Relaxed crystal structures

ZnGaGeN3 (C2221), relaxed in r2SCAN:
{"group": "C222_1", "cell": {"a": 4.566, "b": 13.245, "c": 4.495}, "sites": [["Zn", "4b", 0, 0.0837, 0.25], ["Ge", "4b", 0, 0.4175, 0.25], ["Ga", "4b", 0, 0.7486, 0.25], ["N", "4a", 0.2771, 0, 0], ["N", "8c", 0.2633, 0.8333, 0.4796]]}

ZnGaGeN3 (C222), relaxed in r2SCAN:
{"group": "C222", "cell": {"a": 4.476, "b": 13.271, "c": 4.569}, "sites": [["Ga", "2a", 0, 0, 0], ["Ga", "2c", 0.5, 0, 0.5], ["Zn", "4g", 0, 0.3313, 0], ["Ge", "4h", 0, 0.1665, 0.5], ["N", "4k", 0.25, 0.25, 0.7204], ["N", "8l", 0.2366, 0.084, 0.2592]]}

ZnGaGeN3 (P21), relaxed in r2SCAN:
{"group": "P2_1", "cell": {"a": 8.366, "b": 5.192, "c": 6.398, "beta": 101.73}, "sites": [["Ge", "2a", 0.0532, 0, 0.3904], ["Zn", "2a", 0.0535, -0.0001, 0.8887], ["Zn", "2a", 0.275, 0.5014, 0.4407], ["Ge", "2a", 0.2804, 0.5029, 0.9388], ["Ga", "2a", 0.3865, 0.0017, 0.2164], ["Ga", "2a", 0.3884, 0.002, 0.7231], ["N", "2a", 0.0457, 0.3578, 0.4027], ["N", "2a", 0.0628, 0.392, 0.877], ["N", "2a", 0.2724, 0.895, 0.4382], ["N", "2a", 0.2836, 0.8614, 0.9423], ["N", "2a", 0.3854, 0.3777, 0.2062], ["N", "2a", 0.3903, 0.3777, 0.7326]]}
